Relaxed structures from a DFT study of these cases:
- MoF6 adsorbed on a full inhibitor layer of butanethiol (bound by BuSH → C4H9S* + ½ H2; 5.6 per nm²) on bare TiN(100)
- the reaction [C4H9S]* + MoF6 → F* + [C4H9S]MoF5* at a full inhibitor layer of butanethiol (bound by BuSH → C4H9S* + ½ H2; 5.6 per nm²) on bare TiN(100)
- MoF6 adsorbed on a full inhibitor layer of butanethiol (bound by BuSH → C4H9S* + ½ H2; 5.6 per nm²), less one molecule per cell, on bare TiN(100)
- the reaction [C4H9S]* + MoF6 → F* + [C4H9S]MoF5 at a full inhibitor layer of butanethiol (bound by BuSH → C4H9S* + ½ H2; 5.6 per nm²), less one molecule per cell, on bare TiN(100)
- the reaction MoF6 → MoF6* (between the inhibitors) at a full inhibitor layer of butanethiol (bound by BuSH → C4H9S* + ½ H2; 5.6 per nm²), less one molecule per cell, on bare TiN(100)

They can include metastable forms and reference structures, such as a clean host or a free molecule. Learned potentials proposed many of the starting structures, and made any amorphous part.

A slab (C36F6H81MoN80S9Ti80), relaxed in r2SCAN+rVV10 with the first 80 atoms held:
293
Lattice="13.3585 0 0 0 13.3585 0 0 0 30" pbc="T T F"
N 0 0 6
N 6.679 0 6
Ti 4.676 0.668 6
Ti 11.355 0.668 6
N 2.672 1.336 6
N 9.351 1.336 6
Ti 0.668 2.004 6
Ti 7.347 2.004 6
N 5.343 2.672 6
N 12.023 2.672 6
Ti 3.34 3.34 6
Ti 10.019 3.34 6
N 1.336 4.008 6
N 8.015 4.008 6
Ti 6.011 4.676 6
Ti 12.691 4.676 6
N 4.008 5.343 6
N 10.687 5.343 6
Ti 2.004 6.011 6
Ti 8.683 6.011 6
N 0 6.679 6
N 6.679 6.679 6
Ti 4.676 7.347 6
Ti 11.355 7.347 6
N 2.672 8.015 6
N 9.351 8.015 6
Ti 0.668 8.683 6
Ti 7.347 8.683 6
N 5.343 9.351 6
N 12.023 9.351 6
Ti 3.34 10.019 6
Ti 10.019 10.019 6
N 1.336 10.687 6
N 8.015 10.687 6
Ti 6.011 11.355 6
Ti 12.691 11.355 6
N 4.008 12.023 6
N 10.687 12.023 6
Ti 2.004 12.691 6
Ti 8.683 12.691 6
Ti 0 0 8.112
Ti 6.679 0 8.112
N 4.676 0.668 8.112
N 11.355 0.668 8.112
Ti 2.672 1.336 8.112
Ti 9.351 1.336 8.112
N 0.668 2.004 8.112
N 7.347 2.004 8.112
Ti 5.343 2.672 8.112
Ti 12.023 2.672 8.112
N 3.34 3.34 8.112
N 10.019 3.34 8.112
Ti 1.336 4.008 8.112
Ti 8.015 4.008 8.112
N 6.011 4.676 8.112
N 12.691 4.676 8.112
Ti 4.008 5.343 8.112
Ti 10.687 5.343 8.112
N 2.004 6.011 8.112
N 8.683 6.011 8.112
Ti 0 6.679 8.112
Ti 6.679 6.679 8.112
N 4.676 7.347 8.112
N 11.355 7.347 8.112
Ti 2.672 8.015 8.112
Ti 9.351 8.015 8.112
N 0.668 8.683 8.112
N 7.347 8.683 8.112
Ti 5.343 9.351 8.112
Ti 12.023 9.351 8.112
N 3.34 10.019 8.112
N 10.019 10.019 8.112
Ti 1.336 10.687 8.112
Ti 8.015 10.687 8.112
N 6.011 11.355 8.112
N 12.691 11.355 8.112
Ti 4.008 12.023 8.112
Ti 10.687 12.023 8.112
N 2.004 12.691 8.112
N 8.683 12.691 8.112
Ti 4.695 0.655 10.215
Ti 11.374 0.67 10.217
N 2.678 1.336 10.236
Ti 0.652 1.997 10.21
Ti 7.362 2.023 10.239
Ti 10.022 3.321 10.245
Ti 5.997 4.66 10.245
Ti 12.7 4.686 10.221
N 10.681 5.347 10.24
Ti 1.981 6.004 10.241
Ti 8.663 6.025 10.21
Ti 4.682 7.334 10.238
Ti 11.337 7.373 10.221
Ti 0.678 8.689 10.222
Ti 7.329 8.678 10.237
Ti 3.332 10 10.232
Ti 10.024 10.034 10.221
Ti 12.677 11.344 10.232
Ti 6.027 11.357 10.222
Ti 2.018 12.666 10.203
Ti 8.674 12.7 10.246
N 6.685 0.012 10.27
N 9.361 1.331 10.279
N 5.342 2.665 10.275
N 12.025 2.68 10.26
Ti 3.338 3.361 10.252
N 1.328 4 10.276
N 8.016 4.015 10.278
N 3.993 5.345 10.282
N 6.671 6.668 10.275
N 13.343 6.692 10.267
N 2.673 7.998 10.275
N 9.337 8.032 10.263
N 5.335 9.353 10.27
N 12.024 9.35 10.266
N 1.331 10.685 10.264
N 8.02 10.683 10.27
N 4.019 12.004 10.259
N 10.683 12.036 10.269
N 0.012 13.341 10.263
N 11.446 0.694 12.242
Ti 2.692 1.334 12.217
N 0.713 1.934 12.239
Ti 10.678 5.35 12.223
N 8.725 6.057 12.236
N 2.08 12.698 12.218
N 4.621 0.617 12.252
N 7.425 2.04 12.288
N 5.936 4.638 12.308
N 12.649 4.747 12.282
N 1.904 5.979 12.296
N 11.275 7.341 12.279
N 4.726 7.373 12.269
N 0.72 8.71 12.258
N 7.274 8.651 12.295
N 3.271 9.977 12.291
N 10.077 10.059 12.251
N 12.627 11.328 12.296
N 6.075 11.387 12.25
N 8.617 12.665 12.298
Ti 6.669 0.038 12.377
Ti 9.389 1.335 12.393
Ti 5.348 2.663 12.394
Ti 12.057 2.664 12.377
N 3.325 3.329 12.435
N 10.036 3.346 12.419
Ti 1.27 4 12.37
Ti 8.025 4.025 12.398
Ti 3.973 5.331 12.405
Ti 6.692 6.646 12.386
Ti 13.325 6.723 12.374
Ti 2.684 7.98 12.377
Ti 9.327 8.059 12.374
Ti 12.031 9.338 12.38
Ti 5.336 9.365 12.384
Ti 1.333 10.704 12.376
Ti 8.026 10.681 12.38
Ti 4.032 11.981 12.363
Ti 10.683 12.054 12.384
Ti 0.036 13.318 12.372
S 10.29 0.12 14.486
S 6.089 1.468 14.516
S 13.299 3.005 14.512
S 7.671 5.413 14.53
S 3.598 6.689 14.52
S 12.931 8.164 14.537
S 8.926 9.487 14.503
S 4.932 10.781 14.498
S 0.981 12.162 14.475
H 4.021 0.269 14.799
H 12.012 4.99 14.908
H 1.416 5.869 15.149
H 2.763 9.934 15.145
H 3.458 2.709 15.195
H 10.385 3.188 15.225
H 6.749 8.687 15.184
H 12.162 11.449 15.237
H 8.085 12.745 15.173
H 5.533 4.566 15.251
H 10.738 7.417 15.252
C 4.63 0.913 15.447
C 12.288 4.126 15.525
C 6.493 4.737 15.748
C 2.372 5.991 15.673
C 7.706 8.849 15.694
C 3.714 10.098 15.665
C 13.133 11.611 15.718
C 9.045 12.902 15.677
C 11.696 7.596 15.753
C 3.796 2.052 16.011
H 2.727 4.998 15.962
H 8.069 7.871 16.018
H 4.09 9.117 15.966
H 9.385 11.93 16.042
H 1.934 0.988 16.061
C 11.05 3.416 16.064
H 6.878 3.762 16.058
H 12.054 6.643 16.144
H 0.125 10.645 16.088
H 4.997 0.277 16.258
H 12.925 4.488 16.337
H 12.671 0.225 16.436
H 8.519 1.488 16.427
H 11.354 2.45 16.48
H 11.117 9.52 16.532
H 7.125 10.746 16.526
H 5.928 6.625 16.602
H 1.845 7.868 16.564
H 3.039 11.933 16.559
H 4.413 2.661 16.677
C 8.923 0.546 16.814
C 2.588 1.508 16.769
H 1.462 3.349 16.796
H 10.097 5.225 16.764
C 13.035 12.632 16.842
C 6.334 5.665 16.942
C 2.22 6.893 16.891
C 11.538 8.58 16.903
C 7.547 9.797 16.874
C 3.528 11.006 16.873
C 10.295 4.211 17.13
H 9.925 0.768 17.197
H 0.678 12.827 17.239
H 9.313 3.747 17.267
H 3.21 7.066 17.329
H 12.529 8.813 17.31
H 8.536 10.026 17.287
H 4.509 11.286 17.273
H 7.323 5.873 17.37
H 2.932 0.761 17.492
C 1.807 2.586 17.497
H 0.299 6.166 17.525
H 4.432 4.897 17.609
H 9.666 7.788 17.618
H 5.68 8.983 17.566
H 1.736 10.039 17.567
H 11.126 11.971 17.595
H 7.032 13.244 17.62
C 8.062 0.041 17.964
H 0.927 2.171 17.997
C 5.431 5.079 18.024
C 1.296 6.314 17.957
C 10.662 8.013 18.017
C 6.671 9.21 17.976
C 2.714 10.329 17.971
C 12.135 12.166 17.98
H 2.421 3.071 18.258
H 5.811 4.099 18.331
H 1.654 5.324 18.255
H 11.08 7.055 18.346
H 7.09 8.25 18.294
H 3.209 9.394 18.257
H 8.431 12.417 18.283
H 11.997 4.726 18.402
H 12.506 11.209 18.364
C 11.014 4.252 18.472
H 11.705 0.788 18.749
F 4.947 1.59 18.815
H 7.655 1.97 18.87
H 11.168 3.241 18.857
H 0.802 8.195 18.928
H 10.148 9.925 18.915
H 6.12 11.103 18.903
H 2.001 12.133 18.949
H 4.923 6.97 18.967
C 8.078 1.001 19.144
C 12.076 13.183 19.111
H 10.436 4.803 19.217
C 5.322 5.989 19.241
C 1.185 7.205 19.188
C 10.547 8.951 19.211
C 6.536 10.131 19.181
C 2.529 11.21 19.196
H 9.102 1.167 19.492
H 13.068 13.353 19.537
H 7.509 10.315 19.643
H 3.492 11.497 19.626
H 6.303 6.15 19.696
H 2.162 7.343 19.658
H 11.525 9.124 19.667
H 0.517 6.77 19.932
H 5.884 9.697 19.941
H 11.416 12.854 19.916
H 7.497 0.617 19.981
H 4.67 5.555 19.998
H 9.889 8.54 19.978
H 1.958 10.697 19.972
F 2.735 0.925 20.066
F 3.631 3.36 20.265
Mo 4.355 1.674 20.591
F 5.081 13.342 20.847
F 5.952 2.48 21.072
F 3.779 1.719 22.342

A slab (C36F6H81MoN80S9Ti80, net moment 0.6 μB), relaxed in r2SCAN+rVV10 with the first 80 atoms held:
293
Lattice="13.3585 0 0 0 13.3585 0 0 0 30" pbc="T T F"
N 0 0 6
N 6.679 0 6
Ti 4.676 0.668 6
Ti 11.355 0.668 6
N 2.672 1.336 6
N 9.351 1.336 6
Ti 0.668 2.004 6
Ti 7.347 2.004 6
N 5.343 2.672 6
N 12.023 2.672 6
Ti 3.34 3.34 6
Ti 10.019 3.34 6
N 1.336 4.008 6
N 8.015 4.008 6
Ti 6.011 4.676 6
Ti 12.691 4.676 6
N 4.008 5.343 6
N 10.687 5.343 6
Ti 2.004 6.011 6
Ti 8.683 6.011 6
N 0 6.679 6
N 6.679 6.679 6
Ti 4.676 7.347 6
Ti 11.355 7.347 6
N 2.672 8.015 6
N 9.351 8.015 6
Ti 0.668 8.683 6
Ti 7.347 8.683 6
N 5.343 9.351 6
N 12.023 9.351 6
Ti 3.34 10.019 6
Ti 10.019 10.019 6
N 1.336 10.687 6
N 8.015 10.687 6
Ti 6.011 11.355 6
Ti 12.691 11.355 6
N 4.008 12.023 6
N 10.687 12.023 6
Ti 2.004 12.691 6
Ti 8.683 12.691 6
Ti 0 0 8.112
Ti 6.679 0 8.112
N 4.676 0.668 8.112
N 11.355 0.668 8.112
Ti 2.672 1.336 8.112
Ti 9.351 1.336 8.112
N 0.668 2.004 8.112
N 7.347 2.004 8.112
Ti 5.343 2.672 8.112
Ti 12.023 2.672 8.112
N 3.34 3.34 8.112
N 10.019 3.34 8.112
Ti 1.336 4.008 8.112
Ti 8.015 4.008 8.112
N 6.011 4.676 8.112
N 12.691 4.676 8.112
Ti 4.008 5.343 8.112
Ti 10.687 5.343 8.112
N 2.004 6.011 8.112
N 8.683 6.011 8.112
Ti 0 6.679 8.112
Ti 6.679 6.679 8.112
N 4.676 7.347 8.112
N 11.355 7.347 8.112
Ti 2.672 8.015 8.112
Ti 9.351 8.015 8.112
N 0.668 8.683 8.112
N 7.347 8.683 8.112
Ti 5.343 9.351 8.112
Ti 12.023 9.351 8.112
N 3.34 10.019 8.112
N 10.019 10.019 8.112
Ti 1.336 10.687 8.112
Ti 8.015 10.687 8.112
N 6.011 11.355 8.112
N 12.691 11.355 8.112
Ti 4.008 12.023 8.112
Ti 10.687 12.023 8.112
N 2.004 12.691 8.112
N 8.683 12.691 8.112
Ti 4.695 0.655 10.215
Ti 11.374 0.67 10.216
N 2.678 1.336 10.235
Ti 0.652 1.997 10.209
Ti 7.362 2.022 10.239
Ti 10.022 3.321 10.243
Ti 5.997 4.661 10.245
Ti 12.7 4.686 10.22
N 10.68 5.347 10.24
Ti 1.981 6.004 10.24
Ti 8.663 6.025 10.209
Ti 4.682 7.335 10.238
Ti 11.337 7.373 10.221
Ti 0.678 8.689 10.222
Ti 7.329 8.678 10.237
Ti 3.332 10 10.232
Ti 10.024 10.034 10.22
Ti 12.677 11.344 10.231
Ti 6.027 11.357 10.221
Ti 2.018 12.666 10.202
Ti 8.674 12.7 10.245
N 6.685 0.013 10.269
N 9.362 1.331 10.279
N 5.342 2.666 10.275
N 12.026 2.68 10.26
Ti 3.338 3.361 10.251
N 1.328 4.001 10.276
N 8.016 4.015 10.277
N 3.993 5.346 10.282
N 6.671 6.668 10.275
N 13.343 6.692 10.266
N 2.673 7.998 10.274
N 9.337 8.032 10.263
N 5.335 9.353 10.27
N 12.024 9.35 10.265
N 1.331 10.685 10.264
N 8.02 10.683 10.27
N 4.019 12.004 10.258
N 10.683 12.036 10.269
N 0.012 13.341 10.262
N 4.62 0.617 12.25
N 11.447 0.695 12.241
Ti 2.692 1.333 12.217
N 0.713 1.933 12.239
Ti 10.678 5.35 12.223
N 8.725 6.057 12.235
N 6.075 11.388 12.249
N 2.08 12.698 12.217
N 7.425 2.041 12.288
N 5.936 4.638 12.308
N 12.648 4.748 12.281
N 1.903 5.979 12.296
N 11.274 7.341 12.278
N 4.727 7.373 12.269
N 0.72 8.71 12.258
N 7.274 8.651 12.294
N 3.27 9.977 12.291
N 10.077 10.059 12.25
N 12.627 11.328 12.296
N 8.616 12.665 12.298
Ti 6.669 0.038 12.378
Ti 9.389 1.335 12.394
Ti 5.347 2.663 12.394
Ti 12.058 2.665 12.377
N 3.325 3.329 12.434
N 10.036 3.346 12.418
Ti 1.271 4 12.372
Ti 8.024 4.025 12.399
Ti 3.973 5.332 12.405
Ti 6.692 6.646 12.388
Ti 13.324 6.723 12.375
Ti 2.684 7.981 12.379
Ti 9.327 8.059 12.375
Ti 12.031 9.339 12.381
Ti 5.336 9.365 12.384
Ti 1.333 10.705 12.377
Ti 8.025 10.682 12.38
Ti 4.032 11.981 12.365
Ti 10.683 12.054 12.385
Ti 0.036 13.318 12.374
S 10.29 0.12 14.484
S 6.084 1.468 14.512
S 13.301 3.008 14.509
S 7.671 5.413 14.528
S 3.595 6.693 14.518
S 12.926 8.165 14.534
S 8.924 9.49 14.501
S 4.933 10.783 14.496
S 0.981 12.161 14.474
H 4.012 0.276 14.787
H 12.016 4.993 14.905
H 1.411 5.879 15.144
H 2.765 9.938 15.147
H 3.453 2.717 15.181
H 10.386 3.193 15.224
H 5.534 4.565 15.248
H 10.728 7.426 15.244
H 6.748 8.689 15.184
H 12.163 11.451 15.236
H 8.085 12.743 15.17
C 4.62 0.918 15.438
C 12.292 4.129 15.522
C 6.493 4.737 15.746
C 2.365 5.998 15.67
C 11.687 7.6 15.747
C 7.705 8.853 15.693
C 3.717 10.102 15.665
C 13.134 11.612 15.717
C 9.045 12.904 15.675
C 3.789 2.061 15.999
H 2.717 5.004 15.96
H 8.07 7.876 16.018
H 4.094 9.121 15.966
H 9.386 11.934 16.044
H 1.921 1.007 16.055
C 11.054 3.419 16.062
H 6.88 3.764 16.058
H 12.04 6.645 16.136
H 0.124 10.645 16.086
H 4.982 0.282 16.25
H 12.929 4.491 16.333
H 12.68 0.228 16.434
H 8.512 1.491 16.417
H 11.358 2.452 16.475
H 11.11 9.523 16.53
H 7.123 10.75 16.526
H 5.931 6.628 16.595
H 1.853 7.88 16.558
H 3.052 11.941 16.56
H 4.408 2.667 16.664
C 8.919 0.551 16.808
C 2.582 1.522 16.76
H 1.454 3.362 16.794
H 10.1 5.226 16.766
C 13.038 12.634 16.841
C 6.331 5.668 16.938
C 2.214 6.9 16.888
C 11.532 8.583 16.899
C 7.547 9.802 16.873
C 3.535 11.01 16.873
C 10.303 4.212 17.131
H 9.92 0.778 17.191
H 0.681 12.823 17.24
H 9.322 3.745 17.273
H 3.201 7.061 17.335
H 12.525 8.816 17.303
H 8.537 10.032 17.283
H 4.517 11.285 17.275
H 7.318 5.872 17.371
H 2.925 0.774 17.481
C 1.812 2.605 17.494
H 0.278 6.198 17.5
H 4.424 4.905 17.593
H 9.664 7.788 17.621
H 5.682 8.986 17.57
H 1.736 10.055 17.564
H 11.124 11.982 17.588
H 7.032 13.237 17.613
C 1.271 6.332 17.944
C 8.059 0.049 17.96
H 0.943 2.193 18.014
C 5.42 5.085 18.015
C 10.662 8.015 18.016
C 6.675 9.214 17.977
C 2.716 10.338 17.97
C 12.132 12.173 17.976
H 2.44 3.095 18.24
H 1.614 5.337 18.245
H 5.794 4.104 18.326
H 11.083 7.059 18.345
H 7.095 8.253 18.294
H 3.204 9.399 18.255
H 8.438 12.433 18.29
H 12.01 4.728 18.396
H 12.496 11.215 18.362
C 11.027 4.254 18.47
H 11.714 0.799 18.74
F 4.935 1.616 18.78
H 7.622 1.982 18.84
H 11.183 3.243 18.855
H 0.805 8.223 18.909
H 10.144 9.927 18.913
H 6.121 11.105 18.909
H 2.017 12.147 18.947
H 4.915 6.979 18.953
C 8.057 1.022 19.128
C 12.075 13.192 19.105
H 10.452 4.805 19.217
C 5.304 5.996 19.231
C 1.159 7.224 19.173
C 10.549 8.955 19.208
C 6.543 10.135 19.183
C 2.536 11.22 19.195
H 9.076 1.205 19.479
H 13.066 13.355 19.535
H 7.517 10.322 19.64
H 3.5 11.499 19.628
H 6.282 6.151 19.695
H 2.129 7.336 19.664
H 11.529 9.133 19.658
H 0.466 6.803 19.904
H 5.897 9.698 19.947
H 11.408 12.869 19.907
H 7.475 0.64 19.966
F 2.709 0.925 20.034
H 4.643 5.562 19.98
H 9.898 8.543 19.981
H 1.958 10.711 19.97
F 3.617 3.397 20.255
Mo 4.325 1.686 20.558
F 5.065 13.344 20.798
F 5.925 2.497 21.017
F 3.697 1.713 22.292

A slab (C36F6H81MoN80S9Ti80), relaxed in r2SCAN+rVV10 with the first 80 atoms held:
293
Lattice="13.3585 0 0 0 13.3585 0 0 0 30" pbc="T T F"
N 0 0 6
N 6.679 0 6
Ti 4.676 0.668 6
Ti 11.355 0.668 6
N 2.672 1.336 6
N 9.351 1.336 6
Ti 0.668 2.004 6
Ti 7.347 2.004 6
N 5.343 2.672 6
N 12.023 2.672 6
Ti 3.34 3.34 6
Ti 10.019 3.34 6
N 1.336 4.008 6
N 8.015 4.008 6
Ti 6.011 4.676 6
Ti 12.691 4.676 6
N 4.008 5.343 6
N 10.687 5.343 6
Ti 2.004 6.011 6
Ti 8.683 6.011 6
N 0 6.679 6
N 6.679 6.679 6
Ti 4.676 7.347 6
Ti 11.355 7.347 6
N 2.672 8.015 6
N 9.351 8.015 6
Ti 0.668 8.683 6
Ti 7.347 8.683 6
N 5.343 9.351 6
N 12.023 9.351 6
Ti 3.34 10.019 6
Ti 10.019 10.019 6
N 1.336 10.687 6
N 8.015 10.687 6
Ti 6.011 11.355 6
Ti 12.691 11.355 6
N 4.008 12.023 6
N 10.687 12.023 6
Ti 2.004 12.691 6
Ti 8.683 12.691 6
Ti 0 0 8.112
Ti 6.679 0 8.112
N 4.676 0.668 8.112
N 11.355 0.668 8.112
Ti 2.672 1.336 8.112
Ti 9.351 1.336 8.112
N 0.668 2.004 8.112
N 7.347 2.004 8.112
Ti 5.343 2.672 8.112
Ti 12.023 2.672 8.112
N 3.34 3.34 8.112
N 10.019 3.34 8.112
Ti 1.336 4.008 8.112
Ti 8.015 4.008 8.112
N 6.011 4.676 8.112
N 12.691 4.676 8.112
Ti 4.008 5.343 8.112
Ti 10.687 5.343 8.112
N 2.004 6.011 8.112
N 8.683 6.011 8.112
Ti 0 6.679 8.112
Ti 6.679 6.679 8.112
N 4.676 7.347 8.112
N 11.355 7.347 8.112
Ti 2.672 8.015 8.112
Ti 9.351 8.015 8.112
N 0.668 8.683 8.112
N 7.347 8.683 8.112
Ti 5.343 9.351 8.112
Ti 12.023 9.351 8.112
N 3.34 10.019 8.112
N 10.019 10.019 8.112
Ti 1.336 10.687 8.112
Ti 8.015 10.687 8.112
N 6.011 11.355 8.112
N 12.691 11.355 8.112
Ti 4.008 12.023 8.112
Ti 10.687 12.023 8.112
N 2.004 12.691 8.112
N 8.683 12.691 8.112
Ti 4.672 0.659 10.228
Ti 11.375 0.679 10.225
Ti 0.664 2.002 10.235
Ti 7.354 2.008 10.222
Ti 3.341 3.342 10.237
Ti 10.008 3.332 10.24
Ti 5.992 4.666 10.243
Ti 12.696 4.682 10.22
Ti 1.992 6.01 10.228
Ti 8.69 6.016 10.22
Ti 4.682 7.348 10.226
Ti 11.336 7.342 10.231
Ti 0.679 8.692 10.22
Ti 7.331 8.674 10.235
Ti 3.328 10.008 10.231
Ti 10.03 10.025 10.219
Ti 6.027 11.36 10.219
Ti 12.681 11.352 10.235
Ti 2.015 12.689 10.216
Ti 8.672 12.686 10.233
N 6.678 0.006 10.263
N 2.672 1.339 10.252
N 9.358 1.326 10.274
N 5.341 2.663 10.279
N 12.021 2.683 10.276
N 1.337 4.004 10.253
N 8.006 4.015 10.268
N 3.997 5.346 10.278
N 10.686 5.335 10.266
N 6.679 6.667 10.27
N 13.349 6.691 10.264
N 2.674 8.006 10.267
N 9.341 8.024 10.265
N 12.026 9.342 10.266
N 5.337 9.357 10.268
N 1.331 10.693 10.263
N 8.02 10.676 10.267
N 4.015 12.009 10.266
N 10.684 12.033 10.264
N 0.009 13.352 10.278
N 11.43 0.709 12.249
N 7.402 2.035 12.242
N 12.733 4.72 12.245
N 8.737 6.043 12.247
N 6.076 11.384 12.247
N 2.066 12.701 12.232
N 4.634 0.626 12.283
Ti 2.684 1.327 12.349
N 0.652 1.994 12.322
N 9.946 3.304 12.289
N 5.933 4.639 12.3
N 1.933 5.998 12.273
N 11.277 7.316 12.285
N 4.732 7.374 12.258
N 7.274 8.648 12.291
N 0.726 8.715 12.254
N 3.271 9.983 12.289
N 10.079 10.05 12.252
N 12.62 11.322 12.287
N 8.617 12.659 12.291
Ti 6.679 0.022 12.394
Ti 9.37 1.309 12.376
Ti 5.346 2.644 12.375
Ti 12.019 2.709 12.399
N 3.357 3.345 12.357
Ti 1.337 4.015 12.354
Ti 8.002 4.029 12.377
Ti 10.69 5.325 12.385
Ti 3.989 5.359 12.389
Ti 6.685 6.657 12.379
Ti 13.339 6.71 12.37
Ti 2.684 7.995 12.385
Ti 9.337 8.039 12.373
Ti 12.032 9.332 12.372
Ti 5.336 9.369 12.379
Ti 1.33 10.702 12.385
Ti 8.029 10.67 12.372
Ti 4.031 11.995 12.37
Ti 10.688 12.034 12.375
Ti 0.021 13.34 12.388
F 2.583 1.353 14.334
F 1.341 3.86 14.336
S 10.361 0.03 14.482
S 6.433 1.376 14.535
S 11.517 4.127 14.512
S 7.608 5.46 14.501
S 3.572 6.837 14.523
S 12.918 8.103 14.497
S 8.925 9.453 14.499
S 4.942 10.799 14.494
S 0.944 12.05 14.489
H 9.318 3.251 14.931
H 10.738 7.272 15.136
F 0.112 1.723 15.244
H 5.462 4.594 15.203
H 1.384 6.096 15.245
H 6.744 8.651 15.164
H 2.774 10.004 15.197
H 12.135 11.242 15.196
H 8.24 12.58 15.311
C 10.237 3.324 15.522
H 4.437 0.489 15.579
H 10.601 2.31 15.69
C 6.418 4.783 15.7
C 2.343 6.26 15.741
C 11.687 7.434 15.659
C 7.7 8.804 15.677
C 3.733 10.172 15.698
C 13.102 11.4 15.689
C 9.236 12.724 15.744
Mo 1.708 2.481 15.788
F 3.393 3.271 15.794
C 5.472 0.631 15.897
H 6.817 3.816 16.015
H 12.054 6.453 15.972
H 8.06 7.822 15.989
H 4.102 9.199 16.028
H 0.112 10.418 15.997
H 9.619 11.738 16.016
H 2.705 5.299 16.096
H 5.897 12.995 16.063
H 11.056 9.297 16.527
H 7.101 10.68 16.537
H 3.149 12.074 16.519
H 5.795 6.654 16.552
H 1.759 8.16 16.566
H 12.506 13.273 16.555
H 8.68 1.216 16.678
H 9.7 5.049 16.714
C 9.966 3.996 16.86
C 6.24 5.714 16.892
C 2.19 7.216 16.913
C 11.504 8.353 16.856
C 7.54 9.734 16.871
C 3.584 11.132 16.87
C 12.983 12.342 16.879
C 9.191 0.288 16.955
H 5.024 2.419 16.984
F 2.105 1.196 17.098
F 0.99 3.585 17.116
H 10.213 0.566 17.237
C 5.55 1.48 17.158
H 0.626 12.616 17.222
H 9.075 3.511 17.284
H 7.227 5.958 17.306
H 3.179 7.449 17.323
H 12.486 8.597 17.275
H 8.531 9.971 17.275
H 4.576 11.372 17.266
H 6.595 1.741 17.363
H 9.663 7.459 17.528
H 11.945 4.512 17.555
H 4.399 4.83 17.574
H 0.336 6.362 17.594
H 5.694 8.879 17.572
H 1.73 10.318 17.592
H 11.193 11.47 17.704
H 11.52 2.842 17.795
C 11.117 3.861 17.852
C 10.648 7.71 17.94
H 7.485 12.709 17.864
C 5.379 5.094 17.987
C 1.318 6.613 18.012
C 6.685 9.119 17.973
C 2.725 10.551 17.987
C 12.204 11.733 18.038
H 3.984 0.351 18.088
H 11.108 6.759 18.227
C 8.498 13.008 18.151
H 5.835 4.151 18.306
H 1.75 5.66 18.331
H 7.127 8.164 18.276
H 3.152 9.595 18.309
H 12.675 10.791 18.34
C 4.944 0.779 18.372
H 9.021 12.083 18.419
H 5.584 13.301 18.673
H 4.734 6.948 18.92
H 0.718 8.493 18.929
H 10.028 9.548 18.919
H 6.076 10.973 18.929
H 2.178 12.445 18.899
H 11.682 0.271 18.955
H 7.939 1.51 19.118
C 5.205 6.002 19.197
C 1.153 7.532 19.215
C 10.489 8.59 19.172
C 6.542 10.02 19.192
C 2.595 11.478 19.188
C 12.13 12.672 19.234
H 4.037 2.517 19.284
C 10.688 4.155 19.283
C 8.446 0.573 19.36
H 10.224 5.141 19.367
C 4.735 1.72 19.55
H 9.951 3.422 19.623
H 11.459 8.804 19.627
H 7.518 10.242 19.633
H 3.57 11.665 19.645
H 13.128 12.884 19.623
H 9.453 0.822 19.703
H 6.17 6.238 19.654
H 2.118 7.74 19.686
H 5.672 2.188 19.866
H 9.864 8.109 19.928
H 11.535 4.123 19.97
H 4.582 5.529 19.958
H 0.504 7.082 19.969
H 5.926 9.55 19.962
H 1.946 11.044 19.951
H 11.534 12.247 20.045
H 7.912 0.113 20.193
H 4.323 1.19 20.411
